Relaxed structures from a DFT study of a single Cu adatom on Cu(100) with Cr in a quarter of its top layer

They can include metastable forms and reference structures, such as a clean host or a free molecule. Learned potentials proposed many of the starting structures, and made any amorphous part.

A clean slab (Cr4Cu76), relaxed in r2SCAN+rVV10 with the first 32 atoms held:
80
Lattice="10.0709 0 0 0 10.0709 0 0 0 22.6" pbc="T T F"
Cu 0 0 2
Cu 2.518 0 2
Cu 5.035 0 2
Cu 7.553 0 2
Cu 0 2.518 2
Cu 2.518 2.518 2
Cu 5.035 2.518 2
Cu 7.553 2.518 2
Cu 0 5.035 2
Cu 2.518 5.035 2
Cu 5.035 5.035 2
Cu 7.553 5.035 2
Cu 0 7.553 2
Cu 2.518 7.553 2
Cu 5.035 7.553 2
Cu 7.553 7.553 2
Cu 1.259 1.259 3.78
Cu 3.776 1.259 3.78
Cu 6.294 1.259 3.78
Cu 8.812 1.259 3.78
Cu 1.259 3.777 3.78
Cu 3.776 3.777 3.78
Cu 6.294 3.777 3.78
Cu 8.812 3.777 3.78
Cu 1.259 6.294 3.78
Cu 3.776 6.294 3.78
Cu 6.294 6.294 3.78
Cu 8.812 6.294 3.78
Cu 1.259 8.812 3.78
Cu 3.776 8.812 3.78
Cu 6.294 8.812 3.78
Cu 8.812 8.812 3.78
Cu 0 0 5.569
Cu 2.518 0 5.566
Cu 5.035 0 5.569
Cu 7.553 0 5.566
Cu 0 2.518 5.564
Cu 2.518 2.518 5.565
Cu 5.035 2.518 5.564
Cu 7.553 2.518 5.565
Cu 0 5.035 5.569
Cu 2.518 5.035 5.566
Cu 5.035 5.035 5.569
Cu 7.553 5.035 5.566
Cu 0 7.553 5.564
Cu 2.518 7.553 5.565
Cu 5.035 7.553 5.564
Cu 7.553 7.553 5.565
Cu 1.254 1.256 7.356
Cu 3.782 1.256 7.356
Cu 6.289 1.256 7.356
Cu 8.817 1.256 7.356
Cu 1.254 3.779 7.356
Cu 3.782 3.779 7.356
Cu 6.289 3.779 7.356
Cu 8.817 3.779 7.356
Cu 1.254 6.292 7.356
Cu 3.782 6.292 7.356
Cu 6.289 6.292 7.356
Cu 8.817 6.292 7.356
Cu 1.254 8.815 7.356
Cu 3.782 8.815 7.356
Cu 6.289 8.815 7.356
Cu 8.817 8.815 7.356
Cu 2.518 0 9.052
Cu 7.553 0 9.052
Cu 0 2.518 9.07
Cu 2.518 2.518 9.113
Cu 5.035 2.518 9.07
Cu 7.553 2.518 9.113
Cu 2.518 5.035 9.052
Cu 7.553 5.035 9.052
Cu 0 7.553 9.07
Cu 2.518 7.553 9.113
Cu 5.035 7.553 9.07
Cu 7.553 7.553 9.113
Cr 0 0 9.388
Cr 5.035 0 9.388
Cr 0 5.035 9.388
Cr 5.035 5.035 9.388

A clean slab (Cr4Cu76), relaxed in PBEsol with the first 32 atoms held:
80
Lattice="10.08 0 0 0 10.08 0 0 0 22.6203" pbc="T T F"
Cu 0 0 2.002
Cu 2.52 0 2.002
Cu 5.04 0 2.002
Cu 7.56 0 2.002
Cu 0 2.52 2.002
Cu 2.52 2.52 2.002
Cu 5.04 2.52 2.002
Cu 7.56 2.52 2.002
Cu 0 5.04 2.002
Cu 2.52 5.04 2.002
Cu 5.04 5.04 2.002
Cu 7.56 5.04 2.002
Cu 0 7.56 2.002
Cu 2.52 7.56 2.002
Cu 5.04 7.56 2.002
Cu 7.56 7.56 2.002
Cu 1.26 1.26 3.784
Cu 3.78 1.26 3.784
Cu 6.3 1.26 3.784
Cu 8.82 1.26 3.784
Cu 1.26 3.78 3.784
Cu 3.78 3.78 3.784
Cu 6.3 3.78 3.784
Cu 8.82 3.78 3.784
Cu 1.26 6.3 3.784
Cu 3.78 6.3 3.784
Cu 6.3 6.3 3.784
Cu 8.82 6.3 3.784
Cu 1.26 8.82 3.784
Cu 3.78 8.82 3.784
Cu 6.3 8.82 3.784
Cu 8.82 8.82 3.784
Cu 0 0 5.572
Cu 2.52 0 5.567
Cu 5.04 0 5.572
Cu 7.56 0 5.567
Cu 0 2.52 5.567
Cu 2.52 2.52 5.566
Cu 5.04 2.52 5.567
Cu 7.56 2.52 5.566
Cu 0 5.04 5.572
Cu 2.52 5.04 5.567
Cu 5.04 5.04 5.572
Cu 7.56 5.04 5.567
Cu 0 7.56 5.567
Cu 2.52 7.56 5.566
Cu 5.04 7.56 5.567
Cu 7.56 7.56 5.566
Cu 1.256 1.258 7.358
Cu 3.784 1.258 7.358
Cu 6.296 1.258 7.358
Cu 8.824 1.258 7.358
Cu 1.256 3.782 7.358
Cu 3.784 3.782 7.358
Cu 6.296 3.782 7.358
Cu 8.824 3.782 7.358
Cu 1.256 6.298 7.358
Cu 3.784 6.298 7.358
Cu 6.296 6.298 7.358
Cu 8.824 6.298 7.358
Cu 1.256 8.822 7.358
Cu 3.784 8.822 7.358
Cu 6.296 8.822 7.358
Cu 8.824 8.822 7.358
Cu 2.52 0 9.062
Cu 7.56 0 9.062
Cu 0 2.52 9.08
Cu 2.52 2.52 9.115
Cu 5.04 2.52 9.08
Cu 7.56 2.52 9.115
Cu 2.52 5.04 9.062
Cu 7.56 5.04 9.062
Cu 0 7.56 9.08
Cu 2.52 7.56 9.115
Cu 5.04 7.56 9.08
Cu 7.56 7.56 9.115
Cr 0 0 9.306
Cr 5.04 0 9.306
Cr 0 5.04 9.306
Cr 5.04 5.04 9.306

A clean slab (Cr4Cu76), relaxed in RPBE with the first 32 atoms held:
80
Lattice="10.3891 0 0 0 10.3891 0 0 0 23.3142" pbc="T T F"
Cu 0 0 2.063
Cu 2.597 0 2.063
Cu 5.195 0 2.063
Cu 7.792 0 2.063
Cu 0 2.597 2.063
Cu 2.597 2.597 2.063
Cu 5.195 2.597 2.063
Cu 7.792 2.597 2.063
Cu 0 5.195 2.063
Cu 2.597 5.195 2.063
Cu 5.195 5.195 2.063
Cu 7.792 5.195 2.063
Cu 0 7.792 2.063
Cu 2.597 7.792 2.063
Cu 5.195 7.792 2.063
Cu 7.792 7.792 2.063
Cu 1.299 1.299 3.9
Cu 3.896 1.299 3.9
Cu 6.493 1.299 3.9
Cu 9.091 1.299 3.9
Cu 1.299 3.896 3.9
Cu 3.896 3.896 3.9
Cu 6.493 3.896 3.9
Cu 9.091 3.896 3.9
Cu 1.299 6.493 3.9
Cu 3.896 6.493 3.9
Cu 6.493 6.493 3.9
Cu 9.091 6.493 3.9
Cu 1.299 9.091 3.9
Cu 3.896 9.091 3.9
Cu 6.493 9.091 3.9
Cu 9.091 9.091 3.9
Cu 0 0 5.743
Cu 2.597 0 5.736
Cu 5.195 0 5.743
Cu 7.792 0 5.736
Cu 0 2.597 5.736
Cu 2.597 2.597 5.736
Cu 5.195 2.597 5.736
Cu 7.792 2.597 5.736
Cu 0 5.195 5.743
Cu 2.597 5.195 5.736
Cu 5.195 5.195 5.743
Cu 7.792 5.195 5.736
Cu 0 7.792 5.736
Cu 2.597 7.792 5.736
Cu 5.195 7.792 5.736
Cu 7.792 7.792 5.736
Cu 1.295 1.297 7.582
Cu 3.9 1.297 7.582
Cu 6.489 1.297 7.582
Cu 9.094 1.297 7.582
Cu 1.295 3.897 7.582
Cu 3.9 3.897 7.582
Cu 6.489 3.897 7.582
Cu 9.094 3.897 7.582
Cu 1.295 6.492 7.582
Cu 3.9 6.492 7.582
Cu 6.489 6.492 7.582
Cu 9.094 6.492 7.582
Cu 1.295 9.092 7.582
Cu 3.9 9.092 7.582
Cu 6.489 9.092 7.582
Cu 9.094 9.092 7.582
Cu 2.597 0 9.335
Cu 7.792 0 9.335
Cu 2.597 5.195 9.335
Cu 7.792 5.195 9.335
Cu 0 2.597 9.354
Cu 2.597 2.597 9.388
Cu 5.195 2.597 9.354
Cu 7.792 2.597 9.388
Cu 0 7.792 9.354
Cu 2.597 7.792 9.388
Cu 5.195 7.792 9.354
Cu 7.792 7.792 9.388
Cr 0 0 9.588
Cr 5.195 0 9.588
Cr 0 5.195 9.588
Cr 5.195 5.195 9.588
